Relaxed structures from a DFT study of Si at the (11-22)[1-100] symmetric tilt grain boundary in hcp Ru

They can include metastable forms and reference structures, such as a clean host or a free molecule. Learned potentials proposed many of the starting structures, and made any amorphous part.

A bicrystal and its third vector (Ru175Si), relaxed in r2SCAN:
176
Lattice="9.3673 5.0477 -0.0007 0 10.0955 -0.0002 -0.0015 -0.0005 25.3676" pbc="T T T"
Ru 0.764 2.33 -0.001
Ru 1.58 4.854 0.004
Ru 6.264 4.852 0.002
Ru 0.762 7.377 -0.002
Ru 5.449 7.376 0
Ru 1.58 9.9 0
Ru 6.264 9.9 0.002
Ru 5.447 12.424 0
Ru 3.917 5.588 1.249
Ru 8.599 5.588 1.249
Ru 3.112 8.112 1.248
Ru 7.794 8.112 1.25
Ru 3.916 10.635 1.248
Ru 8.601 10.636 1.249
Ru 3.112 3.063 1.251
Ru 7.795 13.158 1.251
Ru 1.581 1.25 2.326
Ru 0.763 3.774 2.325
Ru 5.447 3.775 2.324
Ru 1.582 6.297 2.321
Ru 6.266 6.298 2.325
Ru 0.764 8.822 2.324
Ru 5.445 8.823 2.323
Ru 6.265 11.344 2.323
Ru 3.119 4.497 3.506
Ru 7.803 4.497 3.505
Ru 3.907 7.022 3.507
Ru 8.592 7.02 3.506
Ru 3.12 9.544 3.507
Ru 7.805 9.544 3.507
Ru 3.909 12.068 3.505
Ru 8.592 12.071 3.506
Ru 1.563 2.689 4.623
Ru 0.783 5.218 4.618
Ru 5.464 5.216 4.621
Ru 1.564 7.744 4.622
Ru 6.244 7.739 4.623
Ru 0.784 10.265 4.623
Ru 5.467 10.264 4.621
Ru 6.248 12.788 4.623
Ru 3.906 3.431 5.787
Ru 3.123 5.949 5.791
Ru 7.807 5.955 5.788
Ru 3.907 8.477 5.781
Ru 8.591 8.48 5.787
Ru 3.122 11.006 5.782
Ru 7.804 11.005 5.784
Ru 8.59 13.529 5.782
Ru 0.779 1.622 6.898
Ru 1.564 4.145 6.9
Ru 6.249 4.139 6.903
Ru 0.78 6.667 6.908
Ru 5.466 6.663 6.906
Ru 1.562 9.188 6.921
Ru 6.251 9.187 6.903
Ru 5.464 11.713 6.905
Ru 3.127 2.353 8.063
Ru 3.905 4.88 8.065
Ru 8.591 4.881 8.07
Ru 3.125 7.402 8.066
Ru 7.808 7.402 8.063
Ru 3.904 9.928 8.066
Ru 8.583 9.929 8.061
Ru 7.806 12.443 8.071
Ru 0.782 3.081 9.193
Ru 5.459 3.077 9.186
Ru 1.568 5.589 9.192
Ru 6.267 5.601 9.191
Ru 0.778 8.121 9.186
Ru 5.46 8.121 9.181
Ru 1.586 10.641 9.168
Ru 6.24 10.646 9.196
Ru 3.914 11.363 10.343
Ru 3.092 3.804 10.369
Ru 3.921 6.315 10.362
Ru 8.583 6.31 10.36
Ru 3.106 8.831 10.366
Ru 7.79 8.842 10.362
Ru 8.608 11.364 10.368
Ru 7.79 13.887 10.361
Si 1.585 1.963 11.383
Ru 0.752 4.514 11.423
Ru 5.455 4.509 11.444
Ru 1.574 7.031 11.439
Ru 6.261 7.038 11.44
Ru 5.445 9.55 11.44
Ru 6.256 12.079 11.438
Ru 0.791 9.556 11.456
Ru 3.926 2.72 12.703
Ru 3.099 5.247 12.677
Ru 7.779 5.229 12.685
Ru 8.633 7.744 12.674
Ru 3.917 7.755 12.696
Ru 3.109 10.279 12.666
Ru 7.782 10.28 12.69
Ru 8.592 12.81 12.688
Ru 1.575 1.986 13.87
Ru 0.76 4.516 13.933
Ru 5.46 4.505 13.933
Ru 1.57 7.03 13.939
Ru 6.261 7.034 13.929
Ru 0.765 9.544 13.934
Ru 5.445 9.551 13.931
Ru 6.258 12.081 13.935
Ru 3.098 3.791 15
Ru 3.922 6.315 15.006
Ru 8.601 6.323 14.999
Ru 3.104 8.838 15.014
Ru 7.782 8.853 15.008
Ru 3.914 11.368 14.995
Ru 8.601 11.368 15.006
Ru 7.784 13.892 15.014
Ru 0.778 3.074 16.168
Ru 5.454 3.072 16.187
Ru 1.564 5.599 16.187
Ru 6.248 5.597 16.187
Ru 0.775 8.124 16.187
Ru 5.457 8.12 16.187
Ru 6.245 10.645 16.189
Ru 1.567 10.654 16.169
Ru 3.118 2.355 17.299
Ru 3.899 4.877 17.302
Ru 8.584 4.879 17.303
Ru 3.121 7.402 17.3
Ru 7.806 7.399 17.302
Ru 3.901 9.927 17.304
Ru 8.588 9.914 17.294
Ru 7.804 12.449 17.305
Ru 0.778 1.615 18.458
Ru 1.56 4.139 18.464
Ru 6.245 4.139 18.466
Ru 0.776 6.663 18.464
Ru 5.46 6.662 18.464
Ru 1.561 9.192 18.461
Ru 6.245 9.186 18.465
Ru 5.462 11.709 18.465
Ru 3.904 3.429 19.583
Ru 3.118 5.954 19.586
Ru 7.803 5.954 19.583
Ru 3.903 8.477 19.581
Ru 8.587 8.476 19.583
Ru 3.118 11.002 19.584
Ru 7.803 11 19.582
Ru 8.586 13.525 19.584
Ru 1.559 2.691 20.744
Ru 0.777 5.215 20.745
Ru 5.462 5.214 20.746
Ru 1.559 7.739 20.747
Ru 6.243 7.738 20.748
Ru 0.779 10.262 20.744
Ru 5.462 10.263 20.747
Ru 6.244 12.786 20.748
Ru 3.117 4.494 21.862
Ru 7.801 4.496 21.864
Ru 3.905 7.019 21.863
Ru 8.589 7.018 21.862
Ru 3.117 9.543 21.862
Ru 7.801 9.543 21.864
Ru 3.905 12.067 21.862
Ru 8.589 12.067 21.862
Ru 1.579 1.249 23.045
Ru 0.76 3.771 23.044
Ru 5.442 3.773 23.045
Ru 1.579 6.296 23.044
Ru 6.262 6.296 23.044
Ru 0.76 8.821 23.044
Ru 5.443 8.82 23.044
Ru 6.262 11.345 23.045
Ru 3.108 3.064 24.119
Ru 3.913 5.587 24.119
Ru 8.597 5.586 24.12
Ru 3.109 8.111 24.119
Ru 7.792 8.111 24.119
Ru 3.914 10.635 24.117
Ru 8.597 10.635 24.118
Ru 7.791 13.157 24.119

A bicrystal and its third vector (Ru43Si), relaxed in r2SCAN:
44
Lattice="4.6836 0 -0.0015 0 5.0477 0.0011 -0.0083 0.0056 25.3268" pbc="T T T"
Ru 1.581 4.857 0.003
Ru 3.918 0.543 1.248
Ru 3.112 3.066 1.25
Ru 1.583 1.251 2.323
Ru 0.766 3.778 2.324
Ru 3.909 1.98 3.506
Ru 3.122 4.499 3.508
Ru 0.785 0.173 4.617
Ru 1.565 2.695 4.624
Ru 3.124 0.907 5.79
Ru 3.908 3.438 5.782
Ru 0.783 1.628 6.9
Ru 1.564 4.146 6.913
Ru 3.128 2.344 8.061
Ru 3.904 4.889 8.056
Ru 1.585 0.543 9.188
Ru 0.777 3.086 9.194
Ru 3.897 1.26 10.356
Ru 3.094 3.797 10.351
Si 1.577 1.968 11.377
Ru 0.754 4.518 11.425
Ru 3.083 0.173 12.651
Ru 3.933 2.699 12.687
Ru 1.57 2.007 13.834
Ru 0.753 4.523 13.91
Ru 3.892 1.286 14.959
Ru 3.086 3.803 14.986
Ru 1.553 0.571 16.14
Ru 0.762 3.09 16.134
Ru 3.106 2.364 17.263
Ru 3.89 4.882 17.26
Ru 0.767 1.628 18.419
Ru 1.548 4.157 18.422
Ru 3.107 0.918 19.544
Ru 3.891 3.441 19.54
Ru 0.766 0.178 20.702
Ru 1.548 2.702 20.705
Ru 3.893 1.983 21.82
Ru 3.107 4.508 21.823
Ru 1.566 1.261 23.003
Ru 0.749 3.785 23.002
Ru 3.904 0.552 24.076
Ru 3.097 3.077 24.077
Ru 0.758 2.338 25.324
